Relaxed surfaces of CsSeS (P-1)

Miller indices refer to the conventional cell with roughly a = 7.4 Å, b = 9.5 Å, c = 12.5 Å, alpha = 80.0°, beta = 82.5°, gamma = 73.4°. A slab's termination, or an adsorbate's site, needn't be the most stable one. Unless it was free, the lattice is the bulk crystal's, which may come from another functional.

A (010) slab (16 Cs, 16 S and 16 Se atoms), relaxed in r2SCAN+rVV10 with the first 28 atoms held:
48
Lattice="7.4243 0 0 -1.6256 12.3972 0 0 0 34.482" pbc="T T F"
Cs 5.798 2.711 12.408
Cs 0.728 11.635 12.571
Cs 4.187 9.235 12.858
Cs 0.744 5.762 13.021
S 4.284 5.821 13.533
S -0.096 8.854 14.566
Se 6.839 0.199 14.655
S 3.169 11.921 15.151
Cs 3.46 2.975 15.616
Se 4.448 6.676 15.551
S -0.321 3.718 15.683
Se -0.654 7.169 15.878
Se 0.192 1.69 16.348
Cs 2.034 9.256 17.239
Cs 5.605 10.307 17.243
Se 1.647 5.476 18.134
Se 0.868 12.393 18.604
S 2.16 3.448 18.799
Se 4.816 0.49 18.931
Cs 5.804 4.19 18.866
S 4.469 7.642 19.331
Se 2.424 6.967 19.827
S 0.31 10.709 19.916
S 4.98 1.345 20.949
Cs 1.096 1.404 21.461
Cs 3.451 10.328 21.624
Cs -0.514 7.928 21.911
Cs 3.466 4.454 22.074
Cs 2.251 11.007 8.588
Se -0.737 6.781 8.654
Se 7.176 1.199 9.48
Cs 3.067 5.354 9.709
S 6.703 4.894 9.751
Se 2.049 1.644 9.957
Se -0.369 8.61 10.138
S 1.759 8.525 10.737
S 4.836 11.949 10.75
S 2.221 2.65 11.906
S -0.381 4.516 22.576
S 2.802 7.613 23.732
S 5.879 11.038 23.745
Se 0.583 10.953 24.344
Se -0.209 5.522 24.525
S 2.561 2.272 24.731
Cs 6.197 1.812 24.773
Se 2.088 5.966 25.002
Se 2.576 0.385 25.828
Cs 5.387 8.556 25.894

A (110) slab (16 Cs, 16 S and 16 Se atoms), relaxed in r2SCAN+rVV10 with the first 22 atoms held:
48
Lattice="10.2847 0 0 0.8333 12.4755 0 0 0 26.8198" pbc="T T F"
Se 9.104 10.409 10.764
S 8.705 3.284 11.47
Cs 1.699 6.102 11.519
S 4.789 7.788 11.607
Cs 6.009 0.964 11.786
Se 4.674 4.322 11.803
S 3.049 2.83 11.866
Cs 0.563 0.339 11.967
Cs 8.125 6.926 12.023
S 10.696 9.475 11.957
Se 5.397 9.83 12.136
Se 5.823 6.228 14.684
Cs 3.095 9.131 14.797
Cs 9.824 3.243 14.853
S 0.524 6.583 14.863
S 7.337 0.753 14.954
Cs 4.378 2.619 15.034
Se 6.547 11.736 15.017
S 6.432 8.27 15.213
S 1.682 0.299 15.35
Cs 9.521 9.956 15.301
Se 2.116 5.649 16.055
Se 9.444 4.973 8.155
Cs 7.805 1.537 8.301
S 4.057 5.423 8.342
Cs 2.908 2.103 8.393
S 1.197 12.112 8.43
Se 9.868 10.636 8.497
Cs 6.511 8.129 8.582
S 9.74 7.04 8.806
Cs 2.497 8.773 8.793
S 5.925 11.682 8.86
Se 5.583 4.472 9.585
Se 10.223 3.553 9.888
Se 4.453 11.265 10.449
Se 6.767 4.793 16.371
Se 0.164 0.029 16.932
Se 5.637 11.586 17.235
S 5.295 4.375 17.96
Cs 8.723 7.285 18.026
S 1.481 9.018 18.014
Cs 4.709 7.929 18.238
Se 1.352 5.421 18.323
Cs 7.479 1.48 18.426
S 10.023 3.946 18.39
Cs 2.582 2.046 18.518
S 7.163 10.635 18.478
Se 1.777 11.085 18.665

A (102) slab (24 Cs, 24 S and 24 Se atoms), relaxed in r2SCAN+rVV10 with the first 32 atoms held:
72
Lattice="9.5436 0 0 -2.0731 18.0066 0 0 0 31.207" pbc="T T F"
Se -0.048 12.419 12.482
S 6.746 14.857 12.494
Se -0.279 4.348 12.898
Cs 2.919 15.521 13.039
Cs -0.667 17.666 13.319
Se 4.604 10.833 13.46
S 7.122 0.324 13.864
Se 4.373 2.762 13.876
Cs 2.602 5.968 13.979
S 5.69 4.483 14.295
S 4.624 8.87 14.473
Se 2.981 12.243 14.495
Se 5.278 0.821 14.952
Cs 7.729 7.238 15.102
Cs 7.377 12.117 15.224
S 0.335 14.595 15.162
S 4.035 13.385 16.045
Cs 6.537 15.862 15.983
Cs 8.258 2.735 16.105
Se 1.165 9.152 16.255
S 1.819 1.103 16.734
Se 1.39 15.736 16.712
S 0.753 5.49 16.912
Cs 3.841 4.004 17.228
Se 2.07 7.211 17.331
S -0.679 9.649 17.343
Se -0.234 17.146 17.747
Cs 5.037 10.313 17.887
Cs 1.451 12.458 18.168
Se 6.722 5.625 18.309
S 7.167 13.122 18.713
Se 4.418 15.561 18.725
Se 2.204 15.912 8.366
Cs 2.688 2.831 8.564
Se 2.423 8.192 8.716
Cs 0.882 11.908 9.016
S 4.79 5.411 9.328
S 3.663 9.874 9.412
Se 0.732 17.291 9.626
S 3.076 14.411 9.718
Se 2.906 6.264 10.052
Cs 5.196 17.149 10.247
Cs 5.642 12.392 10.322
S 0.143 1.57 10.439
S 4.032 0.525 10.969
Cs 6.562 3.113 11.147
Cs 6.104 7.918 11.193
Se -0.919 14.391 11.452
Se 1.25 2.861 11.834
S 8.284 10.701 11.801
S -0.341 6.319 11.944
Cs 1.767 9.175 12.204
Cs 4.676 0.798 19.003
S 6.784 3.654 19.263
Se 5.193 7.112 19.373
S 5.63 17.278 19.406
Se 5.289 13.588 19.755
Cs 0.339 2.055 20.014
Cs -0.118 6.859 20.06
S 2.411 9.447 20.238
S 6.3 8.403 20.768
Cs -1.272 15.587 20.885
Cs -0.825 10.83 20.96
Se 3.537 3.708 21.155
S 1.294 13.568 21.489
Se 3.638 10.688 21.581
S 2.78 0.098 21.795
S 1.653 4.562 21.879
Cs 3.488 16.071 22.191
Se 4.02 1.781 22.491
Cs 3.755 7.142 22.643
Se 2.166 12.067 22.841

A (1-10) slab (24 Cs, 24 S and 24 Se atoms), relaxed in r2SCAN+rVV10 with the first 26 atoms held:
72
Lattice="12.5033 0 0 -2.616 13.4082 0 0 0 30.569" pbc="T T F"
Cs 5.116 0.535 12.438
Cs 6.016 4.561 13.16
Cs 2.9 8.032 13.501
S 8.791 11.197 13.529
Cs 11.529 1.191 14.039
S 9.612 4.229 14.094
Se 2.476 3.527 14.194
Cs 9.578 7.784 14.338
Se 0.273 10.07 14.681
S 3.728 11.295 14.954
Se 7.194 11.514 15.018
S 6.18 7.983 15.071
Se 7.831 1.15 15.29
Se 1.65 11.924 15.279
S 3.302 5.092 15.498
Se 2.288 1.56 15.551
S 5.754 1.78 15.615
Se 9.209 3.004 15.888
Cs -0.096 5.29 16.231
Se 7.006 9.548 16.375
S -0.13 8.845 16.475
Cs -2.048 11.884 16.53
S 0.691 1.877 17.04
Cs 6.582 5.042 17.068
Cs 3.466 8.513 17.409
Cs 4.365 12.539 18.13
Cs 5.501 0.596 8.178
S 10.764 3.158 8.349
Cs 5.153 9.137 8.292
Cs 10.598 6.701 8.742
Se 1.484 9.211 9.001
S 8.573 9.674 9.252
Se 8.821 3.365 9.358
Se 2.137 1.387 9.634
Se 3.239 3.507 9.623
Cs 8.612 13.295 9.584
S 5.333 3.201 10.147
S 2.574 10.814 10.052
Se 6.8 6.474 10.214
Se 1.434 7.226 10.344
S 5.337 13.316 10.41
S 4.759 7.046 10.794
Se 8.293 8.217 10.896
Se 8.658 1.851 11.216
Cs -0.226 3.857 11.326
Cs -0.916 10.739 11.29
S 1.543 0.815 11.691
S -0.232 7.321 11.794
Cs 5.699 10.352 12.115
Cs 3.783 2.723 18.454
S 9.714 5.754 18.775
S 7.938 12.259 18.878
Cs 9.707 9.217 19.243
Cs 10.398 2.336 19.279
Se 0.824 11.224 19.352
Se 1.189 4.858 19.673
S 4.723 6.028 19.775
Se 8.048 5.849 20.225
S 1.529 13.166 20.159
Se 2.682 6.601 20.355
S 4.149 9.873 20.422
S 6.908 2.261 20.517
Se 6.243 9.568 20.946
Se 7.345 11.687 20.935
Cs -1.747 13.187 20.985
Se 0.661 9.709 21.21
S 0.909 3.401 21.317
Se 7.998 3.863 21.568
Cs -1.116 6.373 21.827
S -1.282 9.916 22.22
Cs 4.329 3.938 22.277
Cs 3.981 12.479 22.391

A (021) slab (24 Cs, 24 S and 24 Se atoms), relaxed in r2SCAN+rVV10 with the first 24 atoms held:
72
Lattice="7.4243 0 0 -0.5289 25.1709 0 0 0 29.3824" pbc="T T F"
Cs 0.937 1.545 12.649
Se 7.195 4.963 12.794
Se 2.093 5.541 12.921
Cs 4.187 13.553 13.028
S 5.478 20.988 13.189
Cs 1.834 20.271 13.393
Se 5.214 17.335 13.495
S 3.169 16.884 14.201
Cs 0.744 10.371 14.429
S 2.258 7.065 14.497
Se 5.991 19.335 14.539
S 6.638 3.864 14.624
S -0.096 13.811 14.758
Se 0.022 23.511 14.844
S 4.284 10.61 14.886
Cs 5.798 7.304 14.954
S 3.372 0.791 15.182
Se 1.328 0.34 15.887
Cs 4.178 22.574 15.989
S 0.535 21.857 16.194
Cs 2.354 4.122 16.355
Se 4.448 12.133 16.461
Se 6.771 12.712 16.588
Cs 5.605 16.13 16.734
Se 5.732 16.52 8.225
Cs 0.059 13.366 8.336
S 4.328 7.534 8.624
Se 3.782 3.868 8.802
Se 0.5 17.329 8.77
Cs 2.99 0.172 8.857
Cs 0.875 6.439 8.997
S 1.951 3.28 9.894
Se 4.772 5.803 9.866
S 5.043 15.279 9.89
Cs 6.545 21.888 9.978
S 6.254 0.128 10.215
Se 6.423 9.814 10.266
S 2.651 22.243 10.435
Cs 3.975 18.64 10.513
S 0.279 18.656 10.504
S 1.734 12.237 11.069
Se 7.015 11.825 11.392
Cs 3.21 8.911 11.606
S 6.886 8.198 11.679
Cs 0.666 15.59 12.01
Cs 4.576 2.618 12.088
Se 2.87 23.714 12.057
Se 5.205 24.283 12.102
Cs 1.966 15.056 17.294
Se 0.808 18.563 17.281
Se 3.143 19.132 17.325
Cs 5.876 2.085 17.373
S 7.08 9.476 17.704
Cs 3.331 8.764 17.777
Se 6.951 5.85 17.991
S 4.808 5.438 18.314
S 3.362 20.602 18.947
Cs 2.038 24.205 18.87
S 5.734 24.19 18.879
Se 0.118 7.861 19.116
S 0.288 17.546 19.167
Cs 6.892 20.958 19.404
S 1.498 2.396 19.492
Se 1.77 11.871 19.516
S 4.59 14.395 19.489
Cs 5.667 11.236 20.385
Cs 3.552 17.503 20.526
Se 6.042 0.346 20.613
Se 2.76 13.807 20.581
S 2.214 10.14 20.758
Cs 6.483 4.309 21.047
Se 0.81 1.155 21.157

A (-111) slab (24 Cs, 24 S and 24 Se atoms), relaxed in r2SCAN+rVV10 with the first 28 atoms held:
72
Lattice="13.661 0 0 -5.7524 13.1546 0 0 0 30.8398" pbc="T T F"
S 3.289 9.96 12.827
Se 11.384 0.011 13.053
Se -2.987 7.158 13.15
S -0.645 10.364 13.376
Se 3.83 6.5 13.944
Se 2.273 8.307 13.853
S 9.296 8.679 13.937
Cs -3.689 12.244 14.179
S 1.96 2.643 14.273
Cs -1.355 3.55 14.455
Se -1.093 7.152 14.618
S 8.956 2.367 14.997
Cs 5.461 3.059 14.978
Cs 5.969 10.156 15.398
Cs 2.19 11.96 15.442
S 4.955 6.594 15.843
Cs 8.45 5.903 15.862
Se 1.343 1.81 16.222
Cs 1.605 5.412 16.385
S -1.71 6.319 16.566
Cs -1.814 9.873 16.661
S 4.615 0.283 16.903
Se 10.081 2.462 16.896
Se 11.638 0.655 16.987
S -4.858 11.753 17.463
Se 3.237 1.804 17.69
Se 2.527 8.95 17.787
S 4.87 12.156 18.013
Se 10.7 5.386 8.555
Se 4.489 5.768 8.656
Se -0.677 4.877 9.109
Cs 6.391 1.765 9.346
Se 6.636 5.374 9.625
S 9.876 0.863 9.698
Cs 4.449 10.552 9.651
S 10.169 7.074 9.811
S 3.541 7.224 9.989
Cs -0.285 1.282 10.264
S 3.233 0.519 10.412
Cs 0.205 7.893 10.924
Cs -3.222 10.222 10.968
Cs 2.86 4.072 11.341
S -0.588 4.539 11.287
Cs 9.681 3.818 11.548
S 6.315 4.401 11.589
Se 9.397 0.093 11.704
Cs 6.408 7.898 12.037
Se 4.593 0.64 12.151
S 6.948 11.598 12.196
Se 0.331 11.929 12.186
S 1.21 10.519 18.644
Se 9.318 8.322 18.689
Se 7.827 10.188 18.654
Cs 7.503 1.064 18.803
Se 4.514 8.869 19.136
S 7.596 4.561 19.251
Cs 4.23 5.144 19.291
Cs 11.051 4.889 19.499
S 0.837 4.423 19.552
Cs 0.045 1.068 19.916
Cs -2.28 11.895 19.872
S -2.983 8.442 20.428
Cs 0.535 7.68 20.576
S 10.37 1.738 20.851
S 3.742 1.887 21.029
S 4.035 8.099 21.142
Se 7.274 3.587 21.215
Cs 3.709 11.564 21.189
Cs 7.52 7.196 21.494
Se 0.927 4.085 21.731
Se 9.422 3.194 22.184
Se 3.211 3.576 22.285

A (1-11) slab (24 Cs, 24 S and 24 Se atoms), relaxed in r2SCAN+rVV10 with the first 28 atoms held:
72
Lattice="13.661 0 0 -3.1201 13.3259 0 0 0 29.9787" pbc="T T F"
Se 0.117 4.975 12.468
Cs 4.458 3.529 12.634
Cs 6.333 0.099 12.767
Se 7.554 11.979 12.934
Se 0.709 10.954 13.046
Cs 10.336 2.447 13.344
Cs -1.515 8.474 14.042
Cs 5.33 9.191 14.008
Se 9.448 10.953 13.984
Se -0.847 12.315 14.238
S 1.835 9.7 14.476
S 6.176 12.524 14.557
S 3.289 0.891 14.652
S 8.831 8.999 14.803
S 4.354 6.016 15.176
S 13.016 0.798 15.327
S 7.009 2.491 15.422
S 11.35 5.314 15.503
Se 0.371 2.7 15.741
Cs 1.039 6.541 15.937
Se 3.737 4.062 15.995
Cs 7.855 5.824 15.971
Cs 2.849 12.568 16.635
Se 12.476 4.06 16.933
Se 5.631 3.035 17.045
Cs 9.972 1.59 17.212
Cs 8.727 11.485 17.344
Se -0.593 10.04 17.511
Se 4.711 0.737 8.155
Cs 0.397 3.053 8.157
Se 9.346 12.949 8.488
Cs 5.549 4.4 8.865
Se 10.73 1.189 9.027
Se 3.493 13.136 9.248
Cs 6.465 10.953 9.412
S 3.391 1.72 9.632
Cs -0.465 11.456 9.653
S 3.058 11.127 10.059
S 11.569 2.799 10.233
S 9.764 11.712 10.269
S 5.912 7.547 10.599
S -0.959 8.143 10.672
S 7.572 2.741 10.87
S 1.691 4.421 11.018
Se 12.126 6.06 11.099
Se 8.437 4.731 11.178
Cs 9.289 8.459 11.283
Cs 2.389 7.82 11.4
Cs 0.531 1.235 12.079
Se 6.751 6.178 12.134
Se 6.434 8.836 17.844
Cs 2.113 0.453 17.9
Cs 10.796 7.195 18.579
Cs 3.897 6.556 18.695
Se 4.748 10.284 18.801
Se 1.06 8.955 18.88
S -2.167 10.594 18.96
S 5.613 12.274 19.109
S 0.483 6.872 19.307
S 7.273 7.468 19.38
S 3.421 3.303 19.71
S 1.616 12.216 19.745
S 10.127 3.888 19.92
Cs -0.011 3.559 20.326
S 9.794 13.295 20.347
Cs 6.72 4.062 20.566
Se 9.692 1.879 20.731
Se 5.575 0.5 20.952
Cs 7.636 10.615 21.113
Se 3.84 2.066 21.49
Se 11.594 0.952 21.824
Cs -0.873 11.962 21.822

A (001) slab (8 Cs, 8 S and 8 Se atoms), relaxed in r2SCAN+rVV10 with the first 10 atoms held:
24
Lattice="7.4243 0 0 2.7224 9.147 0 0 0 28.4716" pbc="T T F"
Se 4.646 0.583 11.82
S 2.601 1.171 12.417
S 7.167 6.06 12.935
Cs 2.883 7.805 13.069
Cs 5.037 3.472 13.716
Cs 1.466 3.618 14.756
Cs 6.342 8.433 15.403
S 6.76 1.03 15.537
S 3.901 5.92 16.055
Se 9.281 6.507 16.651
S 4.971 1.211 8.168
Cs 1.503 1.673 9.099
Cs 6.692 7.166 9.424
S 2.867 6.695 9.788
Se 5.375 2.096 10.115
Se 2.695 4.833 10.915
Se 7.784 4.535 11.469
Se 6.142 2.555 17.003
Se 3.808 2.258 17.556
Se 8.552 4.995 18.357
S 3.636 0.395 18.684
Cs 9.957 9.072 19.048
Cs 5 5.417 19.372
S 8.956 5.879 20.303

A (1-11) slab (24 Cs, 24 S and 24 Se atoms), relaxed in r2SCAN+rVV10 with the first 26 atoms held:
72
Lattice="13.661 0 0 -3.1201 13.3259 0 0 0 29.7387" pbc="T T F"
S 3.316 10.939 12.394
S -1.16 7.955 12.767
S 7.502 2.738 12.919
S 1.495 4.431 13.013
S 5.836 7.254 13.094
Se 8.518 4.639 13.333
Cs 9.186 8.48 13.529
Se 11.884 6.001 13.587
Cs 2.341 7.763 13.562
Cs 0.454 1.181 14.226
Se 6.961 6 14.524
Se 0.117 4.975 14.637
Cs 4.458 3.529 14.803
Cs 6.333 0.099 14.936
Se 7.554 11.979 15.102
Se 0.709 10.954 15.215
Cs 10.336 2.447 15.513
Cs -1.515 8.474 16.21
Cs 5.33 9.191 16.176
Se 9.448 10.953 16.152
Se -0.847 12.315 16.406
S 1.835 9.7 16.644
S 6.176 12.524 16.726
S 3.289 0.891 16.82
S 8.831 8.999 16.972
S 4.354 6.016 17.344
S 6.986 9.958 8.172
Se 3.034 6.223 8.306
Cs 3.545 10.732 8.5
S 2.199 4.26 8.749
Se 6.39 7.912 8.708
Cs 10.439 9.534 8.774
S 9.77 6.283 8.862
S 0.548 8.999 8.993
Cs 8.803 3.25 9.801
Se 2.233 7.86 9.857
Cs -0.661 5.793 10.123
Se 8.077 6.926 10.115
Cs 0.812 1.843 10.414
Se 8.652 12.845 10.407
Se 5.007 0.561 10.569
Cs 4.845 4.538 10.959
Cs 6.563 10.264 11.492
Se 3.847 12.89 11.515
Cs -0.151 11.058 11.732
S 10.096 11.747 11.67
Se 10.462 0.905 11.827
S 11.505 2.818 12.136
S 3.737 1.199 12.237
S 7.054 2.429 17.502
S 12.947 0.811 17.603
Se 0.329 2.723 17.912
Cs 7.821 5.896 18.007
S 11.236 5.207 18.068
Se 3.824 4.064 18.223
Cs 1.108 6.69 18.247
Cs 2.825 12.416 18.78
Se 5.784 3.067 19.169
Cs 9.979 1.786 19.325
Se 12.68 4.109 19.331
Se -0.407 10.029 19.623
Cs 8.332 11.161 19.616
Cs 1.988 0.378 19.937
Se 5.437 9.095 19.882
S 7.122 7.955 20.746
S -2.1 10.672 20.877
Cs 10.893 7.42 20.964
Se 1.28 9.042 21.03
S 5.471 12.694 20.99
Cs 4.125 6.223 21.238
Se 4.636 10.731 21.432
S 0.685 6.996 21.567

A (01-1) slab (16 Cs, 16 S and 16 Se atoms), relaxed in r2SCAN+rVV10 with the first 16 atoms held:
48
Lattice="7.4243 0 0 3.0763 16.4251 0 0 0 29.4635" pbc="T T F"
S 9.939 14.545 12.541
Cs 6.158 15.127 13.006
Se 6.349 0.178 13.104
S 5.334 11.605 13.176
Cs 8.874 11.372 13.635
Se 2.492 8.037 14.125
S 7.871 7.2 14.167
Cs 6.736 3.826 14.441
Cs 2.882 4.7 15.023
Se 7.126 0.489 15.339
S 1.747 1.326 15.296
Cs 3.82 13.579 15.828
S 7.36 13.346 16.288
Se 3.268 8.348 16.359
Cs 6.536 9.824 16.457
S 2.756 10.407 16.923
Se 4.286 7.678 7.685
Cs 7.143 10.137 8.033
Cs 4.667 3.852 8.746
S 6.123 6.996 8.684
S 2.626 8.038 9.147
Cs 3.506 15.592 9.533
S 1.251 2.624 9.647
S 7.086 15.14 9.71
Se 2.568 10.044 10.076
Se 7.426 13.037 10.224
Cs 8.344 5.742 10.985
Se 5.387 11.946 10.981
Se 1.727 2.256 11.763
Cs 5.237 8.379 11.849
S 4.421 4.907 11.966
Se 4.081 2.719 12.057
Se 5.537 5.808 17.406
S 5.196 3.619 17.498
Cs 4.381 0.147 17.615
Se 7.89 6.27 17.7
Cs 1.274 2.784 18.479
Se 7.307 13.005 18.483
Se 5.268 11.914 19.239
Se 10.126 14.907 19.387
S 8.367 5.903 19.817
S 5.608 9.811 19.753
Cs 1.764 9.359 19.931
S 6.992 0.488 20.317
Cs 4.951 4.674 20.718
S 3.495 1.53 20.779
Cs 5.551 14.815 21.43
Se 5.332 0.848 21.779

A (013) slab (24 Cs, 24 S and 24 Se atoms), relaxed in r2SCAN+rVV10 with the first 28 atoms held:
72
Lattice="7.4243 0 0 -0.8828 28.4503 0 0 0 29.6229" pbc="T T F"
Se 2.493 18.584 12.724
Cs 1.102 28.337 12.743
Cs 6.182 24.872 12.935
Se 5.674 6.174 12.954
Se 3.352 5.715 13.328
Cs 7.072 3.027 13.447
S 4.883 28.051 13.432
S 3.187 3.534 13.543
S 3.372 9.611 13.532
Cs 5.813 12.159 14.027
Se 1.328 9.883 14.323
Cs -0.194 16.664 14.311
Se 2.915 25.188 14.38
S 1.936 19.335 14.723
S 1.529 13.675 14.9
Se 0.551 7.823 15.243
Cs 3.659 16.347 15.312
Se 2.138 23.127 15.299
Cs 5.076 20.852 15.596
S 1.161 1.027 16.08
S 0.093 23.4 16.091
Cs 4.701 1.533 16.176
S 6.007 4.959 16.191
Se 0.114 27.296 16.295
Cs 4.707 8.139 16.688
Se 5.216 26.837 16.669
Cs 2.363 4.674 16.88
Se 0.972 14.426 16.899
Cs -0.314 13.473 7.683
S 3.233 13.503 8.229
Se 1.508 10.204 8.424
Se 3.576 11.412 8.696
S 0.206 16.825 8.733
Cs 4.02 16.725 9.376
S 0.05 10.842 9.957
Cs 3.298 3.7 10.142
Se 6.014 1.432 10.225
S 0.739 1.738 10.177
Cs 4.83 8.674 10.471
Se 0.547 15.982 10.708
S 6.172 5.587 10.884
Se 6.339 14.293 11.18
Se 4.574 27.824 11.254
Cs 1.176 7.916 11.443
Cs 2.316 12.768 11.717
Cs 1.431 21.804 12.024
S 5.038 21.228 12.18
S 2.387 25.122 12.261
S 4.713 15.177 12.378
Se 4.835 19.062 12.386
Se 6.054 13.949 17.237
S 6.176 17.834 17.245
S 1.078 7.889 17.362
S 5.851 11.783 17.443
Cs 2.034 11.206 17.599
Cs 1.149 20.243 17.906
Cs 2.289 25.095 18.18
Se 6.315 5.186 18.369
Se 4.551 18.718 18.443
S 4.717 27.423 18.738
Se 2.918 17.028 18.915
Cs 6.06 24.336 19.151
S 3.609 2.823 19.446
Se 5.759 3.128 19.398
Cs 1.05 0.86 19.481
S 3.415 22.169 19.666
Cs 6.869 16.286 20.247
S 3.259 16.185 20.89
Se -0.111 21.599 20.927
Se 1.957 22.807 21.199
S 0.232 19.507 21.394
Cs 3.78 19.537 21.94

A (1-12) slab (24 Cs, 24 S and 24 Se atoms), relaxed in r2SCAN+rVV10 with the first 24 atoms held:
72
Lattice="13.661 0 0 5.0265 15.9368 0 0 0 27.2413" pbc="T T F"
S 1.987 3.068 12.017
S 9.642 4.663 12.594
Se 17.003 13.452 12.749
Cs 8.601 1.202 12.823
Se 10.186 14.466 12.936
Se 3.003 4.771 12.96
Cs 14.778 10.79 12.99
Cs 7.962 11.487 13.164
Cs 5.845 15.898 13.192
S 6.987 8.11 13.371
S 13.983 7.344 13.483
Se 6.369 6.003 13.595
Se 12.08 13.181 13.647
S 4.467 11.84 13.758
S 11.463 11.074 13.871
Cs 12.604 3.286 14.05
Cs 10.487 7.698 14.077
Se 8.264 4.718 14.305
Cs 3.672 8.394 14.251
Se 15.446 14.413 14.281
Cs 4.822 2.045 14.419
Se 15.108 5.732 14.492
S 8.808 14.521 14.647
S 11.436 0.179 15.224
S 10.353 5.766 8.453
Se 6.208 0.685 8.695
Se 11.241 7.742 8.676
Cs 9.085 13.825 9.045
Se 13.12 1.62 9.136
Cs 3.23 4.472 9.164
Cs 8.943 2.912 9.335
S 4.287 7.63 9.279
Cs 16.107 14.602 9.359
Se 14.672 9.306 9.479
S 15.435 11.364 9.634
Se 1.402 0.38 9.74
S 12.679 15.293 9.69
S 8.809 10.373 9.907
S 5.888 14.196 10.05
Cs 7.497 6.764 10.232
Cs 5.137 10.728 10.31
Cs 12.111 11.82 10.328
Se 4.855 1.639 10.412
Se 2.559 7.866 10.609
Se 10.33 8.896 10.556
Cs 12.967 5.287 10.695
S 11.86 1.766 10.931
S 5.959 3.346 11.255
S 12.491 15.838 15.986
S 1.563 1.482 16.311
Cs 5.482 13.897 16.546
Se 15.89 11.318 16.633
Se 8.12 10.289 16.685
Se 8.568 1.608 16.829
Cs 6.338 7.364 16.913
Cs 13.313 8.457 16.931
Cs 10.953 12.42 17.009
S 12.562 4.988 17.192
S 9.641 8.812 17.334
Se 12.021 2.868 17.501
S 5.771 3.891 17.552
S 3.014 7.82 17.608
Se 3.777 9.878 17.762
Cs 4.48 0.336 17.906
Cs 2.343 4.582 17.882
S 14.162 11.554 17.963
Se 13.964 1.627 18.105
Cs 15.22 14.712 18.078
Cs 9.365 5.359 18.197
Se 7.215 2.562 18.547
Se 7.208 11.442 18.565
S 8.097 13.419 18.788

A (112) slab (24 Cs, 24 S and 24 Se atoms), relaxed in r2SCAN+rVV10 with the first 28 atoms held:
72
Lattice="10.2847 0 0 -2.6631 16.4453 0 0 0 30.7221" pbc="T T F"
Cs 7.161 9.602 12.466
Cs -0.964 13.988 12.679
Cs 2.631 1.317 13.116
Cs 4.79 5.703 13.329
Cs 5.462 14.096 13.64
Cs -0.048 6.229 13.711
S 2.125 14.953 14.065
Se -0.344 2.633 14.347
Se 4.105 9.379 14.591
Se 3.16 11.566 14.72
Se -0.547 10.127 15.104
S 8.146 11.642 15.111
S 7.277 7.31 15.234
S 2.648 7.902 15.35
S 5.909 3.006 15.372
S 1.28 3.598 15.488
Se 9.104 0.781 15.618
S -2.252 15.711 15.612
Se 2.734 15.788 16.002
Se 4.452 1.529 16.131
Se 8.901 8.275 16.375
S 3.769 12.4 16.657
Cs 8.605 4.679 17.011
Cs 0.432 13.258 17.082
Cs 3.767 5.205 17.393
Cs 5.926 9.591 17.606
Cs 6.858 13.365 18.043
Cs 1.396 1.306 18.256
Cs 5.928 5.25 8.387
Cs 8.517 10.26 8.657
Cs 3.954 11.639 8.709
Se 3.064 7.251 9.067
Cs 1.269 1.936 9.169
S 8.217 2.879 9.155
Se 7.502 13.861 9.382
Se 6.38 15.904 9.78
S 4.768 8.304 9.992
S 0.768 11.703 10.041
Se 2.79 14.799 10.227
S 1.164 16.236 10.204
Se 2.255 5.522 10.539
S -0.918 7.523 10.503
S 3.732 3.887 10.653
S 6.619 12.317 10.702
Se 8.77 3.809 11.049
Se 7.879 6.035 11.161
Se 2.097 12.836 11.403
S 9.814 0.246 11.683
Cs 1.879 9.116 11.944
Cs 6.481 1.257 12.129
Cs 2.076 9.651 18.593
Cs 6.678 1.792 18.778
S -1.257 10.662 19.039
Se 3.797 14.517 19.319
Se 0.678 4.873 19.561
Se -0.212 7.099 19.673
S -0.725 15.036 20.02
S 4.825 7.021 20.069
S 9.475 3.385 20.219
Se 6.302 5.386 20.183
S 4.73 11.117 20.518
Se 3.104 12.555 20.495
S 3.789 2.604 20.73
S 5.126 15.65 20.681
Se -0.486 11.449 20.942
Se -1.608 13.492 21.34
S 0.34 8.029 21.567
Cs 7.288 8.972 21.553
Se 5.493 3.657 21.655
Cs 1.94 15.714 22.013
Cs 0.04 0.648 22.065
Cs 2.63 5.658 22.335

A (100) slab (16 Cs, 16 S and 16 Se atoms), relaxed in r2SCAN+rVV10 with the first 16 atoms held:
48
Lattice="9.5436 0 0 2.1626 12.3148 0 0 0 30.14" pbc="T T F"
Se 6.677 3.437 12.69
Cs 9.45 5.617 12.766
Cs 3.796 1.586 13.3
Cs 10.376 12.234 13.607
S 9.24 8.984 14.125
Cs 3.524 8.145 14.312
Se 7.396 10.146 14.403
S 6.697 3.024 14.86
S 3.937 11.724 15.28
Se 3.238 4.601 15.737
Cs 7.11 6.602 15.828
S 1.394 5.764 16.015
Cs 9.802 2.513 16.533
Cs 4.675 0.846 16.84
Cs 10.728 9.131 17.374
Se 3.957 11.311 17.45
Se 10.112 4.271 8.523
S 11.3 11.109 8.461
Cs 5.059 6.329 8.964
Cs 2.565 0.417 9.189
S 8.303 5.241 9.274
Cs 7.645 1.809 9.521
Cs 9.003 8.735 10.186
Se 1.913 3.813 10.444
Se 2.228 10.85 10.582
Se 3.679 8.988 10.924
S 2.502 7.129 10.989
S 7.709 11.947 11.093
S 0.879 2.241 11.609
S 6.184 7.069 12.238
Se 6.483 10.484 12.206
Se 5.081 5.167 12.26
Se 4.151 4.263 17.934
S 4.45 7.679 17.902
Se 5.553 9.58 17.88
S 7.592 0.192 18.531
S 2.925 2.8 19.047
Se 6.955 5.76 19.216
S 8.132 7.619 19.151
Se 8.406 3.897 19.558
Se 8.721 10.934 19.696
Cs 1.631 6.012 19.954
Cs 0.827 0.623 20.619
S 2.331 9.506 20.866
Cs 5.906 2.015 20.951
Cs 5.575 8.418 21.176
Se 10.066 10.476 21.617
S 8.877 3.638 21.679
